Relaxed crystal structures

Ti3Pd (Pm-3n), relaxed in OFR2:
{"group": "Pm-3n", "cell": {"a": 5.014}, "sites": [["Ti", "6c", 0.25, 0, 0.5], ["Pd", "2a", 0, 0, 0]]}
